Relaxed structures: amorphous SiO2/HfO2 with an oxide layer of 50% Tm and 50% W

Each slab has the added oxide between SiO2 below and HfO2 above. Learned potentials melted, quenched and relaxed it. DFT then relaxed only its middle, for up to 12 steps.

A slab (Hf24O114Si24Tm4W4), relaxed in r2SCAN:
170
Lattice="10.5 0 0 0 10.5 0 0 0 30" pbc="T T F"
O 3.506 0.895 5.244
O 6.03 0.002 5.371
O 0.724 1.404 5.395
O 8.492 1.073 5.472
O 3.828 8.836 5.683
Si 4.524 10.298 5.907
Si 2.151 1.126 6.127
O 1.508 7.546 6.245
Si 7.138 0.727 6.317
Si 9.848 1.529 6.252
O 7.426 4.479 6.301
O 4.62 3.964 6.356
O 1.972 4.996 6.453
O 9.909 5.659 6.535
O 9.697 3.078 6.658
Si 2.565 8.672 6.728
O 1.912 10.171 6.849
O 6.497 2.115 6.888
Si 0.924 6.165 6.919
O 2.488 2.455 7.023
Si 6.124 3.7 6.959
Si 3.104 3.962 7.024
Si 8.919 4.444 7.006
O 4.598 0.019 7.545
O 7.571 10.186 7.501
O 9.974 0.565 7.565
O 3.237 8.404 8.202
Si 8.942 10.105 8.383
O 6.092 4.233 8.503
O 3.309 4.565 8.489
O 0.801 6.593 8.488
O 8.658 4.427 8.625
O 9.435 8.549 8.617
Si 4.135 9.627 8.83
Si 10.445 7.601 9.444
Si 7.35 4.172 9.549
O 5.195 8.624 9.655
O 3.51 0.114 9.923
O 8.329 10.437 9.879
Si 3.255 5.006 10.07
O 7.453 2.727 10.303
O 1.677 4.592 10.329
O 3.475 6.657 10.291
O 9.442 6.781 10.357
O 0.806 8.564 10.431
O 9.995 2.739 10.793
O 7.56 5.176 10.822
Si 4.588 7.69 10.911
O 5.858 0.554 11.03
O 4.277 4.306 11.078
Si 7.363 10.446 11.185
Si 4.323 0.096 11.342
Si 0.669 3.803 11.28
Si 8.548 2.526 11.492
Si 8.931 5.799 11.494
O 1.084 0.207 11.893
O 10.239 4.942 11.939
O 4.266 9.05 11.91
O 5.459 6.864 11.983
Si 0.794 9.113 11.96
O 8.295 1.016 12.102
O 1.583 2.875 12.213
O 3.537 1.128 12.284
O 7.263 9.309 12.31
Si 1.963 1.373 12.612
O 8.278 3.461 12.786
O 1.845 8.256 12.802
O 9.867 8.919 12.781
O 8.563 6.553 12.852
Tm 4.942 4.869 13.041
O 2.931 5.756 13.329
Si 9.407 7.595 13.766
Tm 5.871 8.118 13.809
Hf 8.319 10.275 14.037
O 1.638 1.321 14.181
O 6.065 3.118 14.23
Si 7.737 3.263 14.324
W 2.272 7.08 14.281
O 0.267 7.077 14.448
O 5.846 6.159 14.524
O 3.676 8.086 14.624
O 8.189 8.263 14.585
O 8.059 1.707 14.748
O 4.13 0.719 14.85
O 3.183 3.361 14.931
O 6.521 10.158 14.857
O 8.154 4.37 15.36
O 9.859 10.101 15.411
Hf 5.946 1.483 15.582
W 2.807 1.641 15.649
O 2.254 6.202 15.936
O 1.777 0.195 16.394
Tm 6.781 5.649 16.405
Hf 3.042 4.51 16.616
O 4.324 1.89 16.91
O 4.956 4.511 16.914
W 0.013 0.124 17.032
O 1.941 2.762 17.03
O 9.567 1.577 17.133
O 6.759 2.185 17.244
O 8.133 7.036 17.263
O 5.329 7.587 17.259
O 9.905 9.371 18.265
Hf 5.24 2.996 18.518
O 0.996 0.758 18.64
O 6.974 4.438 18.568
O 3.868 9.605 18.598
Tm 8.448 2.769 18.695
O 3.132 4.29 18.688
O 6.815 9.492 18.708
W 5.148 8.333 18.82
O 10.496 3.708 18.915
Hf 8.375 7.986 18.851
Hf 1.767 2.632 19.225
O 3.714 1.848 19.489
O 4.103 7.13 19.706
O 6.597 7.244 19.741
O 6.455 1.915 19.759
O 8.917 1.144 19.996
O 1.458 6.354 19.971
O 8.96 6.419 19.954
Hf 10.457 5.149 20.324
Hf 7.036 5.346 20.332
Hf 3.188 5.481 20.343
Hf 0.051 10.462 20.337
Hf 3.26 0.066 20.36
Hf 7.106 0.173 20.373
O 5.166 4.412 20.605
O 1.557 1.34 20.831
O 8.581 4.023 20.808
O 1.707 9.277 20.783
O 8.724 9.253 20.787
O 5.176 9.629 20.792
O 1.739 3.974 20.872
O 3.42 5.246 22.455
O 6.924 5.245 22.45
O 10.434 5.245 22.454
O 3.428 10.495 22.462
O 6.932 10.496 22.464
O 10.433 10.497 22.458
O 6.929 7.97 22.647
O 10.428 7.971 22.65
O 3.431 2.719 22.655
O 6.936 2.72 22.652
O 10.434 2.719 22.657
O 3.427 7.97 22.656
Hf 1.682 3.837 22.943
Hf 5.181 3.835 22.936
Hf 8.685 3.834 22.939
Hf 1.677 9.087 22.943
Hf 5.179 9.087 22.946
Hf 8.68 9.087 22.942
Hf 3.433 1.25 24.046
Hf 10.434 1.248 24.046
Hf 6.934 1.252 24.046
Hf 3.425 6.497 24.04
Hf 6.926 6.5 24.035
Hf 10.428 6.501 24.04
O 1.678 5.207 24.416
O 5.175 5.206 24.405
O 8.678 5.209 24.406
O 1.68 10.456 24.418
O 5.182 10.457 24.419
O 8.687 10.457 24.416
O 1.684 2.399 24.473
O 5.185 2.399 24.466
O 8.683 2.4 24.473
O 1.674 7.65 24.47
O 5.179 7.647 24.468
O 8.675 7.649 24.467

A slab (Hf24O114Si24Tm4W4), relaxed in r2SCAN:
170
Lattice="10.5 0 0 0 10.5 0 0 0 30" pbc="T T F"
O 4.682 3.587 5.305
O 3.889 1.062 5.389
O 7.399 4.626 5.417
O 5.248 6.187 5.382
O 4.439 8.883 5.479
O 2.062 2.992 5.741
O 0.279 1.008 5.821
Si 5.783 4.693 5.8
Si 3.622 2.554 6.028
O 9.86 3.636 5.993
O 8.658 9.953 6.077
O 9.553 6.292 6.151
Si 5.192 7.603 6.177
Si 4.602 10.347 6.186
Si 0.587 2.57 6.313
Si 8.778 4.847 6.317
O 6.201 0.14 6.354
O 6.732 8.081 6.454
O 0.325 8.695 6.588
Si 10.162 10.208 6.619
Si 7.301 9.563 6.856
Si 10.303 7.266 7.242
O 5.727 4.439 7.392
O 4.367 7.405 7.547
O 3.867 2.398 7.647
O 4.069 10.345 7.731
O 0.714 2.523 7.929
O 8.222 4.952 7.864
O 1.017 6.368 7.858
O 10.142 0.188 8.173
O 9.318 7.638 8.486
O 7.586 9.566 8.459
Si 6.739 4.906 8.55
Si 4.22 1.172 8.673
Si 10.347 1.604 8.94
O 5.875 1.402 9.048
Si 4.479 6.776 9.02
O 8.736 2.043 9.129
O 3.229 5.754 9.159
O 5.988 6.176 9.175
Si 1.665 6.132 9.334
Si 8.476 8.626 9.463
Si 7.179 2.181 9.691
O 6.836 3.772 9.687
O 3.427 1.328 10.045
O 0.966 4.899 10.133
O 4.369 7.823 10.248
O 0.634 1.365 10.272
O 1.481 7.442 10.277
O 7.625 7.744 10.544
O 9.389 9.538 10.458
O 2.231 9.86 11.011
O 7.31 1.79 11.268
Si 3.06 0.662 11.486
Si 1.794 8.413 11.539
Si 0.718 4.619 11.699
Si 0.439 1.669 11.825
Si 4.462 7.479 11.85
O 10.415 3.191 11.853
Si 7.299 7.781 12.147
Si 9.64 9.528 12.066
O 10.053 5.728 12.21
O 4.679 5.913 12.16
O 1.975 1.604 12.394
O 5.774 8.276 12.4
O 0.438 8.61 12.41
O 4.277 0.443 12.452
O 9.96 0.576 12.511
O 3.011 7.882 12.468
Si 6.931 2.402 12.694
O 1.932 4.656 12.719
O 5.497 3.195 12.82
O 8.357 8.852 12.796
O 7.43 6.297 12.851
O 7.902 3.69 13.105
W 8.948 5.098 13.552
Hf 5.27 5.048 13.816
O 6.86 1.316 13.851
Tm 4.815 1.477 14.169
O 10.2 4.097 14.283
Tm 1.841 3.768 14.616
O 4.002 3.77 14.934
O 4.793 6.708 14.902
O 8.708 5.977 15.108
O 3.768 0.013 15.521
O 6.351 4.587 15.597
O 0.88 2.187 15.845
O 1.454 5.255 16.108
O 5.52 1.696 16.355
O 8.957 1.12 16.467
Hf 4.893 7.364 16.699
Hf 7.823 5.24 16.795
O 2.713 7.611 16.857
Hf 4.973 3.651 16.952
W 10.163 2.252 17.12
O 3.28 2.361 17.123
O 9.549 3.921 17.057
O 6.982 7.128 17.093
O 10.201 7.343 17.099
W 3.797 0.604 17.197
W 1.283 6.614 17.232
Tm 7.124 1.182 17.564
O 4.64 5.672 17.727
O 4.769 9.168 17.727
O 6.917 3.515 17.817
O 2.255 0.067 17.876
O 0.711 2.003 18.638
O 7.898 9.747 18.646
O 4.916 0.824 18.82
O 8.198 5.576 18.769
O 8.718 1.982 18.938
O 1.311 5.842 18.914
O 4.557 3.612 19.048
Hf 7.952 7.624 18.962
O 1.184 8.826 19.243
O 6.111 7.379 19.721
Hf 1.446 0.264 19.773
Hf 4.671 5.661 19.831
Hf 7.997 3.808 19.87
Hf 4.737 8.981 19.863
Tm 1.347 3.676 20.029
O 3.521 7.339 19.961
O 9.607 7.425 20.137
Hf 8.127 0.463 20.24
O 2.638 1.928 20.345
O 6.742 2.053 20.355
Hf 4.66 2.191 20.369
Hf 1.021 7.373 20.393
O 10.055 0.039 20.643
O 9.863 4.294 20.591
O 3.007 4.823 20.712
O 6.365 4.766 20.658
O 3.111 9.96 20.656
O 6.363 9.965 20.716
O 1.195 3.338 22.27
O 4.694 3.337 22.269
O 8.189 3.339 22.272
O 1.205 8.588 22.266
O 4.706 8.587 22.271
O 8.2 8.59 22.267
O 1.197 0.617 22.46
O 4.699 0.616 22.467
O 8.198 0.62 22.463
O 1.199 5.866 22.464
O 4.701 5.867 22.466
O 8.2 5.867 22.465
Hf 2.948 10.003 22.75
Hf 9.948 10.005 22.746
Hf 2.949 4.754 22.751
Hf 6.448 4.752 22.754
Hf 9.948 4.753 22.753
Hf 6.449 10.003 22.753
Hf 1.195 2.089 23.853
Hf 4.695 2.091 23.855
Hf 8.195 2.09 23.857
Hf 1.202 7.341 23.852
Hf 4.703 7.34 23.856
Hf 8.202 7.34 23.854
O 2.944 3.388 24.227
O 6.438 3.385 24.23
O 9.94 3.385 24.226
O 2.953 8.639 24.227
O 6.454 8.636 24.229
O 9.951 8.636 24.219
O 2.943 0.945 24.276
O 6.447 0.943 24.281
O 9.947 0.942 24.277
O 2.95 6.197 24.276
O 6.452 6.193 24.281
O 9.952 6.194 24.28

A slab (Hf24O114Si24Tm4W4), relaxed in r2SCAN:
170
Lattice="10.5 0 0 0 10.5 0 0 0 30" pbc="T T F"
O 6.337 0.711 5.33
O 6.951 3.549 5.26
O 4.456 2.57 5.63
O 8.089 6.135 5.585
O 9.718 8.455 5.642
Si 6.037 2.273 5.771
O 7.079 8.586 5.812
O 1.895 8.942 5.794
O 0.237 0.528 5.937
Si 7.242 4.876 6.232
Si 8.378 7.651 6.177
Si 0.393 9.435 6.236
O 2.039 2.406 6.267
O 3.613 6.975 6.321
O 4.548 9.423 6.301
Si 6.135 9.835 6.251
O 5.799 5.492 6.626
Si 3.227 8.515 6.649
Si 0.662 1.818 6.843
O 9.952 2.892 6.758
Si 3.451 2.865 6.886
O 3.433 4.455 7.168
Si 4.321 5.8 7.192
O 6.229 2.314 7.369
O 8.01 4.345 7.577
O 6.647 10.227 7.748
O 8.595 7.397 7.765
O 0.296 9.447 7.849
Si 8.977 3.139 8.04
O 2.76 8.645 8.223
O 3.767 2.085 8.303
Si 6.831 1.205 8.369
O 0.946 1.65 8.454
O 8.358 1.677 8.472
O 4.397 6.359 8.688
Si 1.286 8.733 8.91
O 0.512 7.299 9.087
Si 9.365 7.341 9.207
O 9.583 3.601 9.49
O 5.892 1.292 9.71
Si 4.41 1.933 9.76
Si 1.628 1.826 9.949
O 8.822 6.017 9.919
O 1.827 3.436 10.111
O 8.996 8.556 10.237
Si 4.265 6.665 10.277
O 1.361 9.472 10.271
O 3.119 1.146 10.36
O 4.448 3.41 10.449
Si 8.881 4.561 10.582
O 3.095 5.667 10.821
O 3.901 8.159 10.792
O 7.322 4.116 10.883
O 5.695 6.247 10.928
Si 3.036 4.08 10.962
O 0.81 1.226 11.22
Si 1.12 10.184 11.683
Si 6.371 5.057 11.789
Si 9.072 8.663 11.873
O 9.548 4.689 12.063
Si 3.772 8.772 12.341
O 10.237 9.69 12.342
O 7.632 9.101 12.412
O 2.814 3.614 12.508
O 9.517 7.254 12.52
O 2.446 9.743 12.513
O 5.1 9.671 12.662
O 5.255 4.513 12.806
O 7.32 5.86 12.904
Si 8.988 5.845 13.097
O 3.778 7.518 13.339
Si 6.499 9.528 13.491
O 5.037 1.979 13.872
W 3.947 3.342 13.953
O 6.973 0.374 14.216
Tm 5.321 6.494 14.203
O 9.303 5.668 14.637
O 6.363 8.361 14.645
O 2.656 2.603 14.938
O 7.415 2.75 15.042
O 4.305 4.737 15.082
W 6.269 1.469 15.665
O 9.798 0.462 16.137
O 5.372 10.371 16.184
O 5.048 2.606 16.419
Tm 8.994 2.715 16.446
O 0.435 3.426 16.38
O 5.246 6.759 16.369
O 0.247 8.295 16.457
Tm 9.28 6.392 16.588
Hf 5.923 8.572 16.832
Hf 2.044 2.661 16.879
O 1.734 0.605 17.044
O 7.458 1.207 17.105
W 0.307 9.941 17.146
O 8.116 4.582 17.209
Tm 4.992 4.731 17.182
O 7.83 7.876 17.198
O 2.852 4.478 17.422
O 4.551 8.742 18.451
O 9.602 9.984 18.609
O 9.343 2.583 18.761
O 9.394 6.252 18.835
O 1.476 9.2 18.806
O 4.302 3.316 18.895
O 1.678 2.938 19.014
O 4.096 5.995 18.973
O 6.932 9.626 18.978
O 1.682 6.066 19.125
O 6.782 6.109 19.051
Hf 7.973 0.973 19.214
O 6.833 2.706 19.163
Hf 8.075 4.386 19.244
Hf 2.912 7.816 19.282
Hf 8 7.822 19.279
W 2.821 4.439 19.444
O 4.334 0.816 20.294
Hf 5.361 9.655 20.394
Hf 0.179 2.548 20.46
Hf 5.318 2.539 20.51
Hf 0.149 6.224 20.495
Hf 0.325 9.735 20.473
O 9.563 4.405 20.63
Hf 5.427 6.147 20.578
O 9.524 8.045 20.591
O 9.444 0.88 20.654
O 4.181 7.937 20.822
O 6.765 0.865 20.93
O 1.534 4.407 20.942
O 4.02 4.461 20.931
O 6.743 7.854 20.929
O 1.426 0.913 20.953
O 6.695 4.463 20.966
O 1.536 7.901 20.964
O 0.341 2.659 22.609
O 5.59 2.659 22.616
O 0.341 6.159 22.61
O 5.59 6.158 22.616
O 0.342 9.658 22.611
O 5.591 9.658 22.616
O 2.868 2.654 22.811
O 8.116 2.654 22.811
O 2.868 6.154 22.809
O 8.117 6.155 22.811
O 2.869 9.654 22.808
O 8.119 9.653 22.811
Hf 1.756 0.904 23.095
Hf 7.005 0.903 23.1
Hf 1.756 4.404 23.094
Hf 7.004 4.404 23.1
Hf 1.756 7.904 23.093
Hf 7.005 7.904 23.1
Hf 4.341 2.652 24.201
Hf 9.593 2.653 24.195
Hf 4.34 6.153 24.2
Hf 9.592 6.154 24.196
Hf 4.34 9.652 24.199
Hf 9.593 9.652 24.197
O 0.388 0.907 24.567
O 3.196 0.903 24.622
O 5.636 0.906 24.572
O 8.448 0.903 24.623
O 0.388 4.405 24.566
O 3.196 4.405 24.622
O 5.637 4.406 24.574
O 8.448 4.404 24.622
O 0.389 7.907 24.568
O 3.195 7.903 24.621
O 5.636 7.907 24.574
O 8.447 7.903 24.624

A slab (Hf24O114Si24Tm4W4), relaxed in r2SCAN:
170
Lattice="10.5 0 0 0 10.5 0 0 0 30" pbc="T T F"
O 7.549 8.555 5.277
O 10.416 8.448 5.413
O 9.002 6.321 5.458
O 5.518 10.246 5.621
O 6.22 2.295 5.808
Si 8.935 7.883 5.818
O 3.552 1.296 5.918
O 8.865 1.651 6.001
O 2.268 9.375 6.03
O 0.997 1.225 6.147
O 2.024 6.709 6.071
O 0.493 4.634 6.216
Si 5.123 1.172 6.298
O 8.237 4.099 6.268
Si 1.264 8.144 6.317
Si 6.49 9.203 6.356
Si 7.66 2.62 6.52
Si 9.44 5.14 6.486
Si 2.34 0.419 6.552
Si 1.809 5.321 6.937
Si 10.136 1.412 6.971
O 3.163 4.462 7.239
O 5.609 8.139 7.211
O 8.773 8.165 7.426
O 7.305 10.165 7.404
O 9.89 0.076 7.85
O 5.156 1.197 7.936
O 0.75 8.021 7.866
O 10.246 2.674 8
O 9.471 5.821 7.964
O 7.465 2.416 8.124
Si 8.641 9.618 8.128
O 2.434 0.303 8.162
O 1.423 5.681 8.49
O 5.323 3.706 8.636
Si 4.047 4.688 8.631
O 4.529 6.225 8.643
Si 0.167 6.698 8.662
Si 5.025 7.752 8.687
Si 6.013 2.256 8.833
O 3.753 8.69 9.104
Si 2.886 9.993 9.507
Si 10.344 2.455 9.605
O 8.396 9.364 9.679
O 6.117 7.958 9.821
O 10.026 0.961 10.172
O 3.446 4.604 10.169
O 1.482 9.547 10.198
O 6.33 1.897 10.316
O 1.309 2.734 10.278
O 9.266 3.444 10.272
O 10.394 6.799 10.285
O 3.683 0.49 10.568
Si 0.376 10.357 11.047
Si 8.273 9.341 11.287
Si 5.992 7.638 11.41
O 5.307 6.183 11.574
W 3.369 5.65 11.748
O 2.972 7.301 11.707
O 7.526 0.173 11.82
Si 6.83 1.611 11.802
Si 0.059 6.193 11.849
O 9.801 9.433 11.802
Si 1.369 2.334 11.869
Si 9.195 3.582 11.884
O 1.465 5.273 11.873
O 7.541 8.001 11.852
O 1.182 0.74 12.115
Si 3.869 1.064 12.083
O 9.271 5.158 12.201
O 5.073 8.761 12.158
O 2.934 2.423 12.36
O 7.851 2.765 12.368
O 5.377 1.553 12.539
O 0.048 2.958 12.582
O 0.006 7.222 13.056
O 3.49 0.01 13.263
O 3.883 4.954 13.381
W 4.852 9.211 14.014
O 6.538 9.671 14.157
O 6.382 4.329 14.547
O 4.783 7.587 14.699
Tm 9.751 7.807 14.914
W 4.613 4.069 14.961
O 2.567 3.55 15.089
O 0.881 0.481 15.166
Tm 2.798 1.267 15.228
O 7.888 6.719 15.18
O 4.852 2.351 15.457
Hf 8.345 4.779 15.492
O 4.404 10.178 15.55
O 9.707 2.983 15.729
O 10.203 5.541 15.709
O 8.832 9.976 15.666
O 1.207 8.02 15.985
Tm 6.639 0.156 16.09
Hf 9.937 0.946 16.34
Hf 0.951 3.95 16.343
O 4.619 5.134 16.341
Tm 6.085 6.923 16.494
O 1.821 2.079 17.006
O 2.117 5.48 17.085
O 6.745 8.873 17.093
O 7.794 1.596 17.15
O 7.426 5.02 17.159
W 2.103 7.238 17.307
O 3.776 7.754 17.415
O 10.45 0.55 18.361
O 0.322 3.631 18.399
O 5.642 0.275 18.579
O 5.712 3.559 18.722
O 6.448 6.993 18.706
O 1.134 7.467 18.804
Hf 1.628 1.874 18.946
Hf 6.966 1.903 18.881
Hf 6.924 8.93 19.078
Hf 7.076 5.167 19.175
O 2.767 0.351 19.534
O 8.855 8.574 19.564
O 2.787 3.296 19.713
O 8.133 3.308 19.743
O 8.904 5.734 19.776
O 7.876 0.379 19.883
Hf 9.992 3.924 20.176
Hf 9.78 10.495 20.194
Hf 4.528 0.148 20.289
Hf 4.546 3.7 20.349
Hf 10.246 7.22 20.286
O 0.28 1.925 20.64
O 5.487 1.916 20.739
O 5.662 9.047 20.674
O 5.768 5.261 20.751
O 0.659 5.459 20.828
O 0.511 9.027 20.851
O 4.501 0.202 22.433
O 9.751 0.201 22.425
O 4.495 3.705 22.435
O 9.748 3.709 22.425
O 4.497 7.202 22.435
O 9.748 7.201 22.425
O 1.778 0.198 22.624
O 7.025 0.2 22.626
O 1.775 3.697 22.627
O 7.022 3.701 22.63
O 1.776 7.197 22.629
O 7.024 7.2 22.631
Hf 0.665 1.946 22.909
Hf 5.913 1.949 22.919
Hf 0.662 5.447 22.912
Hf 5.91 5.451 22.92
Hf 0.665 8.946 22.91
Hf 5.913 8.95 22.918
Hf 3.248 0.196 24.016
Hf 8.502 0.198 24.011
Hf 3.246 3.696 24.019
Hf 8.5 3.7 24.013
Hf 3.247 7.196 24.019
Hf 8.501 7.198 24.014
O 2.101 1.945 24.44
O 4.543 1.95 24.39
O 7.356 1.949 24.44
O 9.795 1.952 24.379
O 2.1 5.445 24.442
O 7.354 5.45 24.443
O 4.541 5.451 24.393
O 9.794 5.452 24.386
O 2.101 8.948 24.441
O 4.543 8.949 24.39
O 9.796 8.948 24.381
O 7.355 8.951 24.441

A slab (Hf24O114Si24Tm4W4), relaxed in r2SCAN:
170
Lattice="10.5 0 0 0 10.5 0 0 0 30" pbc="T T F"
O 6.747 2.186 5.343
O 5.884 4.93 5.257
O 7.482 9.965 5.409
O 4.007 6.961 5.542
O 6.456 7.503 5.555
O 4.28 2.982 5.706
O 2.08 8.963 5.75
O 2.395 1.121 5.825
Si 5.82 3.424 5.913
O 1.711 3.65 5.909
O 1.597 6.34 5.879
Si 5.43 6.338 5.985
Si 7.099 0.85 6.21
Si 2.645 7.499 6.231
Si 7.484 8.54 6.221
Si 2.865 2.581 6.346
O 9.919 5.189 6.329
O 8.898 7.745 6.268
Si 1.023 4.974 6.52
Si 1.762 10.338 6.58
O 0.201 0.15 6.909
O 5.765 0.5 7.109
O 8.332 1.097 7.229
Si 9.241 6.435 7.158
O 6.34 3.605 7.454
O 5.428 6.012 7.6
O 7.943 5.783 7.849
O 2.886 7.628 7.836
O 7.07 8.876 7.769
O 3.097 2.569 7.945
Si 9.657 0.679 8.04
O 2.472 10.2 8.024
O 1.308 4.886 8.122
Si 6.574 5.019 8.236
O 10.321 6.966 8.279
Si 6.027 9.979 8.36
O 10.076 2.051 8.834
Si 3.154 8.936 8.758
O 4.735 9.194 8.888
Si 0.823 5.976 9.206
O 9.924 10.29 9.421
Si 2.939 2.136 9.502
O 6.651 0.36 9.586
O 6.25 4.778 9.792
O 4.287 1.337 9.856
Si 0.101 1.169 10.081
O 1.707 1.246 10.107
O 2.115 6.51 10.089
O 2.499 8.906 10.251
O 2.859 3.462 10.429
O 10.467 5.234 10.38
Si 5.658 1.066 10.656
O 6.093 2.564 11.315
Si 6.012 4.225 11.284
Si 2.153 7.698 11.305
O 9.884 1.7 11.385
Si 0.44 5.645 11.887
O 0.669 7.268 11.931
O 5.5 0.228 11.991
Si 3.054 3.909 11.964
O 4.561 4.559 11.973
O 7.167 4.852 12.189
O 1.822 4.864 12.383
O 3.005 7.924 12.655
Si 9.554 1.82 12.938
O 9.752 5.232 12.859
O 3.162 2.612 13.046
O 8.48 2.951 13.299
Si 8.331 4.576 13.292
O 8.884 0.426 13.356
Tm 5.251 1.591 13.486
O 0.5 2.255 13.578
O 1.309 10.285 13.917
W 2.006 1.359 14.252
O 3.682 0.468 14.407
Tm 2.837 8.784 14.618
O 8.04 5.188 14.703
O 8.137 8.872 14.835
Si 8.384 10.419 14.823
O 5.954 3.219 14.863
O 6.876 0.722 15.087
O 0.432 7.624 15.283
Tm 8.662 6.972 15.486
O 9.428 0.597 15.849
O 1.688 1.628 15.967
O 4.537 8.496 15.966
W 6.534 2.225 16.221
O 6.633 6.809 16.327
O 1.789 9.309 16.719
O 2.107 6.436 17.08
W 0.749 7.591 17.063
Hf 0.369 0.317 17.201
O 5.118 2.004 17.159
O 7.911 2.781 17.175
W 5.738 8.014 17.249
O 9.735 6.563 17.392
O 6.863 9.358 17.521
O 9.932 9.131 17.661
O 4.239 7.954 18.594
O 9.619 0.962 18.755
O 6.531 7.091 18.835
O 1.67 0.708 18.873
O 1.732 4.034 19.041
O 4.259 4.153 18.983
O 9.501 4.25 19.038
O 1.434 7.906 19.037
O 4.155 0.671 19.128
O 7.087 0.868 19.148
O 6.985 4.264 19.139
Tm 2.932 5.886 19.14
Hf 8.402 9.709 19.177
Hf 3.165 2.52 19.389
Hf 8.26 2.622 19.368
Hf 8.306 5.892 19.38
Hf 3.01 9.517 19.383
O 8.922 7.798 19.573
Hf 0.423 4.246 20.548
Hf 5.667 0.697 20.573
Hf 0.439 0.852 20.587
Hf 5.599 4.282 20.57
Hf 5.642 7.663 20.601
O 4.483 6.06 20.704
Hf 0.19 7.753 20.67
O 9.79 9.716 20.718
O 4.548 2.481 20.847
O 9.771 2.482 20.82
O 4.481 9.365 20.78
O 9.747 5.926 20.854
O 7.036 9.436 20.857
O 1.874 2.419 21.017
O 1.72 6.012 20.963
O 1.821 9.565 21.016
O 7.052 2.531 21.051
O 7.058 6.005 21.066
O 0.672 0.754 22.688
O 5.923 0.751 22.69
O 0.668 4.241 22.698
O 5.919 4.241 22.692
O 0.67 7.74 22.687
O 5.921 7.742 22.685
O 3.196 0.744 22.878
O 8.446 0.748 22.886
O 3.193 4.24 22.892
O 8.444 4.245 22.895
O 3.192 7.738 22.876
O 8.444 7.746 22.883
Hf 2.076 2.491 23.177
Hf 7.328 2.495 23.18
Hf 2.076 5.989 23.177
Hf 7.328 5.994 23.174
Hf 2.081 9.492 23.165
Hf 7.331 9.496 23.173
Hf 4.662 0.741 24.269
Hf 9.916 0.745 24.272
Hf 4.664 4.239 24.274
Hf 9.912 4.244 24.281
Hf 4.661 7.739 24.264
Hf 9.912 7.744 24.27
O 5.952 2.493 24.649
O 0.703 5.996 24.648
O 5.952 5.993 24.641
O 0.704 9.496 24.632
O 5.952 9.492 24.636
O 0.704 2.491 24.651
O 3.513 2.487 24.703
O 8.764 2.494 24.708
O 3.514 5.994 24.7
O 8.763 5.999 24.702
O 3.513 9.489 24.69
O 8.765 9.495 24.701
